Relaxed point defects in GeCa26S27 (Fm-3m)

Each is one defect in a periodic cell, named by the atoms that it adds and removes. Nearby atoms may have rearranged, and its site needn't be the most stable one. Unless it was free, the lattice is the bulk crystal's, which may come from another functional.

S in place of one Ca atom (Ca25GeS28, charge +4), loosely relaxed in r2SCAN:
54
Lattice="-8.5328 0 8.5328 0 8.5328 8.5328 -8.5328 8.5328 0" pbc="T T T"
S -8.52 8.601 2.746
S -5.69 5.676 2.823
S -2.406 2.897 2.896
Ca -2.943 5.769 2.852
S -0.291 3.19 3.193
S -8.593 11.448 5.255
S -5.689 2.834 5.67
S -8.529 5.667 5.659
Ca -5.677 5.693 5.679
S -2.829 5.685 5.683
Ca -8.525 8.447 5.659
S -5.68 8.549 5.691
S -11.383 8.555 5.683
Ca -2.941 2.857 5.762
Ca -8.521 5.66 8.442
S -5.673 5.703 8.537
S -14.927 8.531 8.53
Ca -11.29 8.505 8.498
S -8.52 8.491 8.488
Ca -5.746 8.506 8.496
S -2.141 8.552 8.541
S -11.374 11.306 8.517
S -5.636 11.31 8.534
S -8.527 14.029 8.529
Ca -11.293 14.166 8.528
Ca -5.763 14.16 8.516
S -8.529 2.75 8.598
S -11.38 5.688 8.553
Ca -8.526 11.332 8.642
Ca -14.203 11.413 8.556
Ge -17.055 9.086 9.082
S -11.373 8.521 11.297
S -5.638 8.541 11.304
Ca -8.532 8.649 11.327
Ca -8.531 14.193 11.316
S -8.584 5.253 11.44
Ca -14.199 8.564 11.408
S -14.226 11.371 11.36
Ca -11.404 11.377 11.373
S -8.554 11.382 11.375
Ca -5.81 11.391 11.379
Ca -14.134 14.166 11.375
S -11.35 14.221 11.363
Ca -11.362 16.981 11.409
S -8.539 8.534 14.022
Ca -11.304 8.53 14.153
Ca -5.769 8.525 14.159
Ca -8.528 11.323 14.187
Ca -14.131 11.381 14.157
S -11.348 11.366 14.217
S -14.234 14.219 14.212
Ca -11.383 14.217 14.214
Ca -8.528 5.84 14.368
Ca -11.366 11.417 16.973

S in place of one Ca atom (Ca25GeS28, charge -2), loosely relaxed in r2SCAN:
54
Lattice="-8.5328 0 8.5328 0 8.5328 8.5328 -8.5328 8.5328 0" pbc="T T T"
Ca -2.82 0.029 2.803
Ca -5.676 2.865 2.844
S -2.849 2.903 2.835
S -5.713 5.702 2.844
Ca -8.548 5.75 2.824
S -8.488 8.584 2.811
S -11.345 8.601 5.522
S -2.829 5.706 5.643
Ca -8.532 2.871 5.692
S -5.68 2.884 5.684
S -8.485 5.723 5.668
Ca -5.648 5.729 5.662
Ca -14.145 8.557 5.735
Ca -8.566 8.575 5.719
S -5.696 8.56 5.674
Ca -2.816 8.553 5.74
Ca -11.36 11.372 5.72
S -8.509 11.426 5.674
Ca -11.362 5.812 5.765
Ge -8.4 0.139 8.517
S -8.511 2.853 8.526
S -10.968 5.294 8.482
S -5.617 5.706 8.529
Ca -8.339 5.791 8.525
S -2.957 8.485 8.541
S -14.552 8.65 8.535
S -8.454 8.551 8.531
Ca -5.72 8.57 8.529
Ca -2.856 11.185 8.539
Ca -8.597 11.338 8.527
Ca -14.163 11.396 8.528
S -5.688 11.425 8.53
S -11.384 11.467 8.531
Ca -11.341 14.231 8.528
S -8.557 14.24 8.523
Ca -5.812 14.257 8.524
S -12.045 7.068 8.606
Ca -11.391 5.849 11.235
Ca -14.15 8.56 11.34
Ca -8.579 8.584 11.335
Ca -11.368 11.371 11.347
Ca -8.545 2.875 11.361
S -8.504 5.735 11.374
Ca -5.661 5.732 11.392
S -5.695 8.564 11.395
S -14.225 11.421 11.373
S -8.517 11.428 11.379
S -11.372 14.238 11.41
S -11.349 8.627 11.576
Ca -8.54 5.746 14.222
Ca -14.199 11.39 14.215
S -11.368 11.417 14.232
S -14.218 14.227 14.219
S -8.479 8.577 14.252

S in place of one Ca atom (Ca25GeS28, charge -4), relaxed in r2SCAN:
54
Lattice="-8.5328 0 8.5328 0 8.5328 8.5328 -8.5328 8.5328 0" pbc="T T T"
Ca -5.648 2.839 2.835
Ca -8.53 5.73 2.816
S -8.48 8.561 2.825
S -2.837 2.852 2.854
Ca -0.004 2.859 2.853
S -5.668 5.7 2.863
S -11.174 8.701 5.204
Ca -8.517 2.835 5.713
S -5.656 2.872 5.692
S -8.498 5.706 5.694
Ca -5.66 5.709 5.703
S -2.815 5.677 5.681
S -5.696 8.542 5.652
Ca -8.547 8.57 5.718
Ca -11.333 11.327 5.733
S -8.482 11.424 5.689
Ca -13.992 8.517 5.899
Ca -11.376 6.022 6.028
S -12.266 7.845 7.866
S -3.118 8.43 8.449
S -5.695 5.654 8.538
Ca -13.997 5.897 8.516
S -8.497 8.546 8.539
Ca -5.795 8.538 8.532
Ca -2.825 11.161 8.528
Ca -14.139 11.315 8.534
Ca -8.552 11.357 8.541
S -5.691 11.395 8.537
S -8.476 2.837 8.552
Ca -8.548 5.736 8.56
S -14.845 8.653 8.634
S -11.349 11.497 8.554
Ca -11.327 14.229 8.55
S -8.488 14.195 8.554
Ge -8.548 0.223 8.686
S -11.167 5.182 8.699
Ca -2.825 8.52 11.175
Ca -11.343 5.735 11.322
Ca -14.139 8.54 11.307
Ca -8.562 8.551 11.346
S -8.489 5.7 11.418
S -5.696 8.543 11.402
S -14.203 11.392 11.385
Ca -11.35 11.351 11.358
S -8.499 11.411 11.4
S -11.358 14.211 11.41
Ca -14.177 14.251 11.394
S -11.348 8.551 11.507
Ca -11.323 8.541 14.233
S -8.479 8.568 14.189
Ca -14.17 11.394 14.245
S -11.345 11.397 14.225
S -14.226 14.174 14.175
Ca -17.017 14.293 14.29

S in place of one Ca atom (Ca25GeS28, charge +1, atomic moments summing to 0.7 μB), relaxed in r2SCAN:
54
Lattice="-8.5328 0 8.5328 0 8.5328 8.5328 -8.5328 8.5328 0" pbc="T T T"
Ca -2.828 0.001 2.83
Ca -0.016 2.837 2.826
S -2.865 2.888 2.804
S -5.699 5.699 2.823
S -8.533 8.524 2.805
Ca -2.856 5.729 2.941
Ca -5.685 8.537 2.926
S -11.393 8.53 5.592
Ca -8.543 2.842 5.71
S -5.699 2.831 5.697
S -8.555 5.692 5.697
Ca -5.707 5.683 5.69
S -2.861 5.683 5.715
Ca -0.015 5.689 5.675
Ca -8.568 8.54 5.718
S -5.688 8.529 5.721
Ca -2.835 8.533 5.698
Ca -11.383 11.35 5.722
S -8.541 11.385 5.687
Ca -5.705 11.372 5.681
S -8.576 2.905 8.535
Ca -5.687 2.883 8.531
S -5.678 5.701 8.531
Ca -8.479 5.757 8.532
S -11.475 6.081 8.529
S -11.761 8.165 8.521
S -13.827 8.438 8.54
Ge -0.196 8.417 8.517
S -8.498 8.524 8.53
Ca -5.737 8.527 8.531
S -2.647 8.496 8.53
Ca -8.614 11.305 8.53
Ca -2.821 11.274 8.535
S -11.422 11.379 8.534
S -5.66 11.377 8.533
Ca -5.811 14.143 8.527
Ca -11.394 14.159 8.534
S -8.579 14.298 8.529
Ca -8.578 8.539 11.337
S -5.69 8.532 11.348
Ca -11.39 11.344 11.348
S -8.563 5.694 11.367
Ca -5.714 5.683 11.371
S -14.24 11.364 11.364
S -8.546 11.382 11.378
Ca -5.71 11.377 11.382
S -11.401 14.212 11.352
Ca -8.556 14.227 11.388
S -11.398 8.53 11.486
Ca -5.684 8.534 14.14
Ca -11.385 14.253 14.126
S -14.224 14.226 14.234
S -8.53 8.521 14.296
S -11.391 11.415 14.265

S in place of one Ca atom (Ca25GeS28, charge +3, atomic moments summing to 0.6 μB), loosely relaxed in r2SCAN:
54
Lattice="-8.5328 0 8.5328 0 8.5328 8.5328 -8.5328 8.5328 0" pbc="T T T"
S -8.529 8.573 2.681
S -5.685 5.665 2.836
Ca -2.934 5.775 2.848
S -2.4 2.896 2.898
S -0.275 3.151 3.155
S -8.585 11.427 5.237
Ca -8.521 8.447 5.649
S -5.681 2.846 5.655
S -8.528 5.667 5.66
Ca -5.678 5.699 5.686
S -2.824 5.677 5.674
S -5.697 8.549 5.687
S -11.363 8.557 5.673
Ca -2.932 2.855 5.768
Ca -8.519 5.65 8.444
S -5.691 5.696 8.537
Ca -11.371 8.521 8.515
S -8.523 8.507 8.503
Ca -5.672 8.518 8.511
S -5.668 11.347 8.533
S -11.353 11.35 8.523
S -8.529 14.115 8.534
Ca -11.333 14.219 8.53
Ca -5.726 14.21 8.517
S -8.53 2.686 8.566
S -11.36 5.678 8.553
S -14.489 8.554 8.551
S -2.582 8.568 8.556
Ca -14.217 11.396 8.557
Ca -8.528 11.358 8.653
Ge -17.055 8.852 8.845
S -11.352 8.527 11.343
S -5.671 8.542 11.341
Ca -8.532 14.222 11.33
S -8.576 5.238 11.42
Ca -14.217 8.571 11.391
Ca -8.533 8.659 11.354
S -14.224 11.385 11.374
Ca -11.403 11.378 11.376
S -8.557 11.395 11.388
Ca -5.816 11.389 11.375
Ca -14.139 14.175 11.368
S -11.355 14.211 11.376
Ca -11.356 16.986 11.378
S -8.54 8.54 14.113
Ca -11.34 8.532 14.207
Ca -5.731 8.527 14.206
Ca -8.526 11.337 14.215
Ca -14.133 11.375 14.166
S -11.351 11.377 14.21
S -14.233 14.209 14.202
Ca -11.378 14.222 14.22
Ca -17.058 14.357 14.352
Ca -11.355 11.387 16.982

S in place of one Ca atom (Ca25GeS28, charge -1, atomic moments summing to 0.7 μB), loosely relaxed in r2SCAN:
54
Lattice="-8.5328 0 8.5328 0 8.5328 8.5328 -8.5328 8.5328 0" pbc="T T T"
Ca -2.826 0.028 2.817
Ca -5.692 2.861 2.843
S -2.847 2.897 2.835
Ca -8.529 5.732 2.811
S -8.5 8.563 2.778
S -5.707 5.692 2.86
S -8.5 5.71 5.648
S -11.369 8.547 5.571
Ca -8.526 2.861 5.692
S -5.678 2.869 5.686
Ca -5.671 5.717 5.681
S -2.829 5.703 5.68
Ca -14.169 8.56 5.696
Ca -8.573 8.558 5.724
S -5.693 8.559 5.677
Ca -11.362 11.339 5.74
S -8.513 11.416 5.673
Ca -2.833 8.558 5.755
S -11.247 5.481 8.295
S -8.522 2.868 8.517
S -5.668 5.697 8.519
Ca -2.821 5.704 8.513
Ca -14.193 5.752 8.548
Ca -8.447 5.77 8.496
Ge -16.938 8.53 8.504
S -2.885 8.519 8.538
S -14.539 8.568 8.525
S -8.436 8.551 8.52
Ca -5.702 8.559 8.526
Ca -8.576 11.337 8.524
Ca -2.826 11.252 8.547
Ca -14.173 11.384 8.524
S -5.679 11.426 8.532
S -11.373 11.473 8.527
S -8.492 14.326 8.51
S -11.798 7.31 9.08
Ca -8.533 2.863 11.344
S -8.547 5.724 11.348
Ca -8.565 8.575 11.311
Ca -11.368 11.386 11.318
S -11.373 14.237 11.326
Ca -5.689 5.723 11.357
Ca -11.398 5.765 11.401
Ca -14.182 8.551 11.367
S -5.699 8.559 11.382
S -14.219 11.41 11.368
S -8.525 11.417 11.37
S -11.357 8.637 11.572
Ca -11.346 14.299 14.076
Ca -8.517 5.733 14.211
Ca -14.2 11.398 14.219
S -11.362 11.43 14.231
S -14.195 14.247 14.214
S -8.511 8.559 14.27

S in place of one Ca atom (Ca25GeS28, charge -3, atomic moments summing to 0.7 μB), loosely relaxed in r2SCAN:
54
Lattice="-8.5328 0 8.5328 0 8.5328 8.5328 -8.5328 8.5328 0" pbc="T T T"
Ge -0.073 0.086 0.113
Ca -5.648 2.847 2.832
Ca -8.516 5.717 2.819
S -5.653 5.702 2.848
S -8.502 8.547 2.821
S -2.823 2.853 2.864
S -11.183 8.581 5.337
Ca -8.507 2.826 5.718
S -5.651 2.854 5.686
S -8.483 5.685 5.685
Ca -5.644 5.69 5.7
S -2.811 5.674 5.688
Ca -8.512 8.545 5.723
S -5.676 8.533 5.674
S -8.478 11.402 5.687
Ca -14.09 8.535 5.801
Ca -11.329 11.301 5.763
Ca -11.357 5.861 5.856
S -12.49 8.233 7.95
S -8.487 2.81 8.55
S -5.675 5.645 8.532
Ca -8.522 5.72 8.545
Ca -14.015 5.902 8.51
S -8.498 8.535 8.531
Ca -5.782 8.538 8.536
S -3.062 8.495 8.494
Ca -14.093 11.263 8.522
Ca -2.819 11.268 8.537
Ca -8.541 11.357 8.543
S -5.681 11.417 8.535
Ca -11.329 14.248 8.548
S -8.481 14.237 8.547
S -11.221 5.375 8.608
S -11.313 11.533 8.564
S -14.842 8.593 8.676
Ca -2.827 8.527 11.246
Ca -11.332 5.734 11.339
Ca -8.567 8.543 11.333
S -8.487 5.685 11.404
Ca -14.138 8.535 11.356
S -5.689 8.539 11.4
Ca -11.332 11.343 11.351
Ca -17.048 11.373 11.373
S -14.186 11.377 11.38
S -8.486 11.399 11.398
Ca -14.18 14.232 11.372
S -11.355 14.211 11.413
S -11.348 8.542 11.512
Ca -11.324 8.538 14.241
S -8.485 8.548 14.207
Ca -14.171 11.385 14.242
S -11.343 11.403 14.224
S -14.203 14.2 14.193
Ca -17.031 14.266 14.272

S in place of one Ge atom (Ca26S28, charge +2), loosely relaxed in r2SCAN:
54
Lattice="-8.5328 0 8.5328 0 8.5328 8.5328 -8.5328 8.5328 0" pbc="T T T"
Ca -2.852 2.852 0.001
S -8.54 8.536 0.045
S -8.54 8.532 2.446
S -2.836 2.836 2.838
Ca -5.681 2.853 2.848
S -5.701 5.701 2.83
Ca -2.853 5.681 2.854
S -5.687 2.841 5.69
Ca -2.847 2.852 5.681
S -8.527 5.7 5.693
Ca -5.676 5.68 5.675
S -2.834 5.695 5.699
S -11.362 8.531 5.691
S -5.699 8.53 5.695
S -8.527 11.361 5.693
Ca -8.53 8.531 5.756
S -8.532 2.506 8.536
Ca -5.679 2.848 8.526
S -11.364 5.696 8.535
Ca -8.531 5.725 8.532
S -5.696 5.697 8.526
S -14.542 8.532 8.526
Ca -11.346 8.53 8.533
S -8.532 8.533 8.547
Ca -5.725 8.532 8.532
S -2.5 8.531 8.544
Ca -8.531 11.344 8.533
S -11.366 11.366 8.533
S -5.696 11.364 8.528
Ca -11.381 14.21 8.535
S -8.532 14.542 8.533
Ca -8.534 2.863 11.382
S -8.534 5.693 11.361
Ca -14.197 8.532 11.38
S -11.369 8.531 11.361
Ca -8.533 8.532 11.377
S -5.691 8.531 11.363
Ca -2.861 8.531 11.382
S -14.231 11.363 11.365
Ca -11.384 11.381 11.387
S -8.532 11.368 11.361
Ca -14.215 14.21 11.379
S -11.37 14.226 11.373
Ca -8.536 14.198 11.38
Ca -8.527 5.692 14.21
Ca -11.368 8.53 14.207
Ca -5.691 8.531 14.212
Ca -14.207 11.381 14.21
S -11.364 11.364 14.232
Ca -8.525 11.37 14.208
S -14.221 14.222 14.221
Ca -11.379 14.209 14.216
S -8.522 8.53 14.478
Ca -14.212 14.213 17.057

S in place of one Ge atom (Ca26S28, charge +1, atomic moments summing to 0.7 μB), relaxed in r2SCAN:
54
Lattice="-8.5328 0 8.5328 0 8.5328 8.5328 -8.5328 8.5328 0" pbc="T T T"
S -8.53 8.887 0.364
S -8.548 8.61 2.441
S -2.829 2.834 2.835
S -5.7 5.697 2.836
Ca -2.848 5.687 2.844
S -11.333 8.526 5.637
S -5.729 8.527 5.639
S -5.692 2.842 5.69
Ca -2.842 2.844 5.687
S -8.526 5.686 5.683
Ca -5.68 5.681 5.679
S -2.841 5.682 5.683
S -8.527 11.356 5.679
Ca -8.527 8.539 5.812
S -11.331 5.641 8.53
S -5.733 5.644 8.525
Ca -2.815 5.708 8.525
Ca -8.533 5.805 8.534
S -14.106 8.529 8.527
Ca -11.336 8.526 8.525
Ca -5.72 8.529 8.522
S -2.956 8.53 8.524
Ca -14.125 11.34 8.522
Ca -2.939 11.339 8.528
S -11.353 11.377 8.531
Ca -8.531 11.405 8.532
S -5.709 11.377 8.527
S -8.531 14.211 8.544
S -8.527 2.435 8.61
S -8.529 8.547 8.558
S -8.533 5.684 11.347
Ca -14.118 8.525 11.339
Ca -2.943 8.526 11.332
Ca -8.534 14.153 11.316
S -11.353 8.528 11.372
Ca -8.532 8.535 11.419
S -5.713 8.529 11.372
S -14.238 11.361 11.362
Ca -11.372 11.372 11.379
S -8.531 11.368 11.366
Ca -5.691 11.377 11.372
Ca -14.219 14.217 11.372
S -11.368 14.225 11.377
Ca -8.533 2.94 11.466
Ca -11.34 8.521 14.236
S -8.531 8.547 14.212
Ca -5.718 8.522 14.236
Ca -8.527 11.314 14.154
Ca -14.211 11.373 14.217
S -11.36 11.368 14.232
S -14.213 14.21 14.209
Ca -11.373 14.211 14.217
Ca -8.526 5.749 14.272
Ca -14.248 14.241 17.05

Ca in place of one S atom (Ca27GeS26, charge +2), relaxed in r2SCAN:
54
Lattice="-8.5328 0 8.5328 0 8.5328 8.5328 -8.5328 8.5328 0" pbc="T T T"
Ge -0.398 0.515 0.534
Ca -8.507 5.675 2.844
S -5.668 5.712 2.846
Ca -2.856 0.018 2.865
Ca -5.673 2.857 2.851
S -2.825 2.862 2.855
S -8.558 8.635 2.853
Ca -0.036 5.63 5.627
Ca -8.507 2.846 5.673
S -5.669 2.855 5.707
Ca -11.336 5.711 5.707
S -8.501 5.695 5.693
Ca -5.659 5.701 5.693
S -2.817 5.718 5.712
Ca -8.5 8.545 5.733
S -5.648 8.544 5.661
S -11.323 8.557 5.683
Ca -11.344 11.406 5.713
S -8.494 11.378 5.719
Ca -11.384 2.875 8.544
Ca -8.5 5.734 8.543
S -5.653 5.67 8.536
Ca -11.377 8.535 8.535
S -8.532 8.525 8.521
Ca -5.698 8.477 8.47
S -5.658 11.244 8.532
Ca -8.52 11.331 8.548
S -11.358 11.372 8.549
S -8.43 14.131 8.54
Ca -11.309 14.211 8.548
S -8.559 2.842 8.632
S -11.318 5.688 8.554
S -2.798 8.584 8.571
Ca -14.162 11.399 8.56
Ca -5.486 13.866 8.665
S -5.66 8.538 11.234
Ca -8.524 8.553 11.329
Ca -11.343 5.716 11.403
S -8.496 5.723 11.375
Ca -14.16 8.566 11.39
S -11.358 8.553 11.369
S -14.203 11.405 11.398
Ca -11.346 11.397 11.392
S -8.502 11.387 11.383
Ca -14.189 14.231 11.376
S -11.347 14.252 11.392
Ca -17.04 11.483 11.478
Ca -5.495 8.673 13.859
S -8.424 8.542 14.124
Ca -11.308 8.552 14.203
Ca -14.186 11.384 14.224
S -11.345 11.396 14.248
S -14.228 14.374 14.369
Ca -15.571 16.236 16.231

Ca in place of one S atom (Ca27GeS26, charge +4), relaxed in r2SCAN:
54
Lattice="-8.5328 0 8.5328 0 8.5328 8.5328 -8.5328 8.5328 0" pbc="T T T"
S -5.685 5.661 2.85
S -2.874 2.849 2.851
Ca -5.659 2.874 2.876
Ca -8.518 5.745 2.932
Ca -11.322 8.548 2.93
Ca -0.249 3.017 3.018
Ca -5.512 8.285 3.022
S -8.425 8.639 3.145
S -5.684 2.848 5.661
Ca -8.516 2.929 5.749
Ca -11.341 5.724 5.727
S -8.503 5.727 5.731
Ca -5.678 5.712 5.716
S -2.833 5.701 5.702
Ca -14.136 8.548 5.745
S -11.337 8.562 5.73
S -5.669 8.606 5.734
Ca -11.352 11.387 5.716
S -8.458 11.396 5.735
Ca -8.508 8.557 5.844
Ca -5.647 11.417 5.956
Ge -0.625 7.908 7.91
Ca -5.516 3.017 8.286
S -2.822 8.452 8.457
S -8.615 14.244 8.453
Ca -11.319 2.927 8.551
S -8.427 3.136 8.641
Ca -14.135 5.744 8.55
S -11.336 5.727 8.565
S -5.67 5.73 8.61
Ca -8.508 5.837 8.56
S -13.923 8.636 8.64
Ca -11.224 8.556 8.559
S -8.455 8.608 8.613
Ca -5.688 8.575 8.578
S -11.333 11.396 8.61
Ca -8.487 11.375 8.58
S -5.637 11.426 8.626
Ca -11.451 14.148 8.557
Ca -16.21 9.378 9.389
Ca -11.351 5.712 11.39
S -8.458 5.73 11.397
Ca -5.648 5.955 11.42
S -11.334 8.607 11.398
Ca -8.489 8.575 11.379
S -5.638 8.625 11.429
Ca -11.11 11.417 11.421
S -8.441 11.426 11.431
S -11.38 14.216 11.393
Ca -17.044 14.148 14.149
S -8.61 8.453 14.244
Ca -11.45 8.553 14.15
S -11.38 11.387 14.22
S -14.208 14.217 14.22

Ca in place of one S atom (Ca27GeS26, charge -2), loosely relaxed in r2SCAN:
54
Lattice="-8.5328 0 8.5328 0 8.5328 8.5328 -8.5328 8.5328 0" pbc="T T T"
Ca -5.905 8.156 2.618
S -8.597 8.492 2.721
S -2.82 2.859 2.842
S -5.694 5.557 2.836
Ca -5.64 2.788 2.885
Ca -8.549 8.585 5.633
S -5.703 8.607 5.599
Ca -8.535 2.859 5.698
S -5.69 2.861 5.701
Ca -2.862 2.873 5.669
S -8.554 5.721 5.668
Ca -5.704 5.684 5.686
S -2.862 5.724 5.668
Ca -2.809 8.509 5.723
S -11.395 8.566 5.664
S -8.572 11.431 5.681
Ca -5.857 11.581 6.038
Ca -5.73 2.841 8.544
Ca -11.371 2.859 8.529
S -8.563 2.897 8.502
S -11.391 5.722 8.507
Ca -8.546 5.722 8.514
S -5.709 5.708 8.52
Ca -2.884 5.744 8.507
S -14.346 8.495 8.459
Ca -5.717 8.54 8.52
Ca -11.427 8.587 8.515
S -8.566 8.563 8.495
S -2.882 8.577 8.505
S -11.378 11.434 8.485
Ca -8.54 11.374 8.52
S -8.539 14.305 8.522
Ge -8.48 16.862 8.545
S -5.713 11.382 8.652
Ca -11.032 11.58 11.201
Ca -8.511 2.84 11.327
Ca -8.551 8.537 11.345
Ca -2.861 8.566 11.337
S -11.358 14.292 11.347
Ca -11.377 5.687 11.356
S -8.543 5.704 11.352
Ca -5.679 5.71 11.389
S -5.705 8.502 11.362
S -11.474 8.604 11.365
S -8.412 11.381 11.354
Ca -8.555 14.213 11.381
Ca -13.354 10.452 12.248
S -11.512 11.394 14.085
Ca -8.552 5.74 14.177
S -8.553 8.576 14.188
Ca -5.718 8.566 14.201
S -14.248 14.297 14.238
Ca -11.412 14.261 14.184
Ca -14.214 14.208 17.037

Ca in place of one S atom (Ca27GeS26, charge +3, atomic moments summing to 0.2 μB), loosely relaxed in r2SCAN:
54
Lattice="-8.5328 0 8.5328 0 8.5328 8.5328 -8.5328 8.5328 0" pbc="T T T"
Ge -0.452 0.458 0.464
S -5.673 5.737 2.838
S -8.562 8.626 2.79
Ca -5.678 2.864 2.855
S -2.841 2.871 2.865
Ca -11.378 8.554 2.893
Ca -0.047 5.617 5.613
S -5.671 2.845 5.731
Ca -8.518 2.856 5.668
Ca -11.33 5.711 5.71
S -8.496 5.702 5.696
Ca -5.66 5.701 5.693
S -2.822 5.727 5.723
Ca -8.51 8.544 5.719
S -5.648 8.542 5.679
S -11.34 8.561 5.708
Ca -11.34 11.413 5.715
S -8.49 11.37 5.711
Ca -11.378 2.905 8.55
Ca -8.508 5.721 8.54
S -5.643 5.683 8.536
Ca -11.3 8.548 8.544
S -8.514 8.514 8.508
Ca -5.7 8.484 8.479
S -5.653 11.237 8.532
Ca -8.521 11.325 8.547
S -8.423 14.13 8.541
S -8.566 2.789 8.619
S -11.336 5.717 8.559
S -2.72 8.62 8.609
S -11.373 11.369 8.552
Ca -14.162 11.458 8.561
Ca -11.296 14.203 8.555
Ca -5.497 13.84 8.673
S -5.652 8.539 11.233
Ca -8.522 8.552 11.32
Ca -11.342 5.719 11.409
S -8.494 5.716 11.366
S -11.367 8.555 11.362
S -14.207 11.385 11.38
Ca -11.342 11.399 11.397
S -8.5 11.386 11.383
Ca -14.194 14.229 11.373
Ca -8.52 14.203 11.381
S -11.362 14.251 11.395
Ca -14.148 8.565 11.456
Ca -17.054 11.466 11.46
Ca -5.508 8.676 13.839
S -8.422 8.546 14.123
Ca -11.301 8.558 14.193
Ca -14.19 11.376 14.223
S -11.357 11.397 14.251
S -14.229 14.401 14.398
Ca -15.563 16.212 16.209

Ca in place of one S atom (Ca27GeS26, charge +1, atomic moments summing to 0.2 μB), relaxed in r2SCAN:
54
Lattice="-8.5328 0 8.5328 0 8.5328 8.5328 -8.5328 8.5328 0" pbc="T T T"
Ca -2.802 2.843 0.073
Ge -0.864 0.808 0.778
Ca -2.812 0.068 2.837
Ca -0.029 2.846 2.832
Ca -8.491 5.669 2.832
S -5.644 5.724 2.795
Ca -5.668 2.855 2.85
S -2.893 2.926 2.927
S -8.394 8.456 2.953
Ca -5.604 8.544 2.982
Ca -8.481 2.846 5.672
S -5.639 2.81 5.713
Ca -11.308 5.684 5.682
S -8.476 5.687 5.671
Ca -5.635 5.687 5.678
S -2.787 5.698 5.695
S -11.329 8.539 5.7
Ca -8.48 8.523 5.715
S -5.631 8.537 5.698
Ca -11.328 11.394 5.706
S -8.482 11.356 5.678
Ca -15.984 8.023 8.034
S -8.356 2.994 8.453
Ca -5.599 2.993 8.535
S -11.326 5.703 8.538
Ca -8.477 5.73 8.513
S -5.629 5.711 8.519
S -3.026 8.434 8.473
Ca -11.292 8.528 8.531
S -8.523 8.529 8.521
Ca -5.723 8.5 8.491
Ca -8.494 11.331 8.523
S -5.646 11.277 8.528
S -11.343 11.352 8.547
S -8.402 14.108 8.501
Ca -11.293 14.222 8.531
Ca -5.525 13.926 8.556
Ca -8.501 8.529 11.333
S -5.65 8.535 11.271
Ca -11.329 5.707 11.394
S -8.485 5.687 11.351
S -11.348 8.545 11.358
S -14.188 11.363 11.357
Ca -11.33 11.393 11.396
S -8.494 11.368 11.367
Ca -14.174 14.217 11.358
S -11.335 14.24 11.376
Ca -5.537 8.567 13.925
S -8.399 8.51 14.116
Ca -17.039 14.151 14.146
Ca -11.289 8.529 14.238
Ca -14.169 11.368 14.209
S -11.325 11.372 14.25
S -14.185 14.296 14.29

Ca in place of one S atom (Ca27GeS26, charge -1, atomic moments summing to 0.4 μB), loosely relaxed in r2SCAN:
54
Lattice="-8.5328 0 8.5328 0 8.5328 8.5328 -8.5328 8.5328 0" pbc="T T T"
Ca -5.921 8.153 2.605
S -8.606 8.512 2.738
S -2.828 2.863 2.836
S -5.687 5.559 2.83
Ca -5.64 2.787 2.897
Ca -8.551 8.57 5.635
S -5.699 8.611 5.588
Ca -8.54 2.86 5.689
S -5.697 2.861 5.715
Ca -2.868 2.867 5.665
S -8.556 5.708 5.676
Ca -5.711 5.694 5.681
S -2.866 5.719 5.659
Ca -2.814 8.511 5.73
S -11.388 8.557 5.663
S -8.586 11.421 5.697
Ca -5.867 11.601 6.04
S -14.334 8.5 8.445
S -8.553 2.839 8.505
Ca -5.715 2.832 8.545
Ca -11.375 2.859 8.522
S -11.389 5.715 8.506
Ca -8.55 5.711 8.519
S -5.712 5.697 8.517
Ca -2.868 5.739 8.501
Ca -5.708 8.531 8.514
Ca -11.413 8.571 8.503
S -8.555 8.557 8.497
S -2.847 8.571 8.511
S -11.375 11.42 8.489
Ca -8.541 11.385 8.525
S -8.545 14.306 8.519
Ge -8.532 17.007 8.509
S -5.706 11.375 8.654
Ca -11.028 11.596 11.21
Ca -8.523 2.843 11.346
Ca -8.544 8.535 11.346
Ca -2.861 8.568 11.344
S -11.36 14.299 11.343
Ca -11.374 5.688 11.351
S -8.542 5.706 11.357
S -5.703 8.499 11.351
S -11.481 8.618 11.358
S -8.416 11.383 11.362
Ca -14.208 14.21 11.386
Ca -8.544 14.23 11.371
Ca -13.363 10.443 12.241
S -11.494 11.387 14.094
Ca -8.559 5.735 14.195
S -8.556 8.565 14.212
Ca -5.711 8.566 14.187
S -14.248 14.302 14.239
Ca -11.407 14.253 14.186
Ca -14.225 14.218 17.041

Ge in place of one S atom (Ca26Ge2S26, charge -2), loosely relaxed in r2SCAN:
54
Lattice="-8.5328 0 8.5328 0 8.5328 8.5328 -8.5328 8.5328 0" pbc="T T T"
Ca -8.532 5.724 2.806
S -2.848 2.854 2.851
S -5.693 5.658 2.871
S -8.543 8.534 2.94
Ca -5.73 8.537 2.857
S -5.683 2.885 5.645
Ca -8.519 2.812 5.719
Ca -11.385 5.695 5.699
S -8.54 5.684 5.678
Ca -5.692 5.697 5.685
S -2.841 5.687 5.685
S -11.363 8.533 5.651
Ca -8.544 8.534 5.693
S -5.696 8.534 5.694
Ca -2.816 8.533 5.748
Ca -11.385 11.371 5.699
S -8.539 11.384 5.679
Ca -5.69 11.371 5.686
S -8.545 2.941 8.53
Ca -5.72 2.859 8.526
S -11.368 5.652 8.532
Ca -8.542 5.7 8.53
S -5.696 5.697 8.525
Ca -2.816 5.748 8.536
Ge -16.566 8.543 8.501
Ge -14.232 8.535 8.525
Ca -11.409 8.534 8.533
S -8.562 8.533 8.528
Ca -5.725 8.535 8.527
S -3.007 8.533 8.539
Ca -2.816 11.318 8.537
S -11.367 11.415 8.533
Ca -8.542 11.368 8.531
S -5.695 11.371 8.526
S -8.545 14.124 8.529
Ca -5.723 14.209 8.523
Ca -8.53 2.812 11.342
Ca -2.821 8.534 11.32
Ca -11.393 5.704 11.366
S -8.544 5.682 11.382
Ca -5.698 5.693 11.366
S -11.371 8.534 11.412
Ca -8.546 8.534 11.36
S -5.699 8.535 11.367
S -14.223 11.415 11.407
Ca -11.39 11.363 11.368
S -8.543 11.386 11.382
Ca -5.698 11.377 11.366
S -11.382 14.214 11.384
S -8.546 8.534 14.12
Ca -5.715 8.533 14.206
S -11.372 11.379 14.22
S -14.216 14.183 14.177
Ca -17.054 14.255 14.253
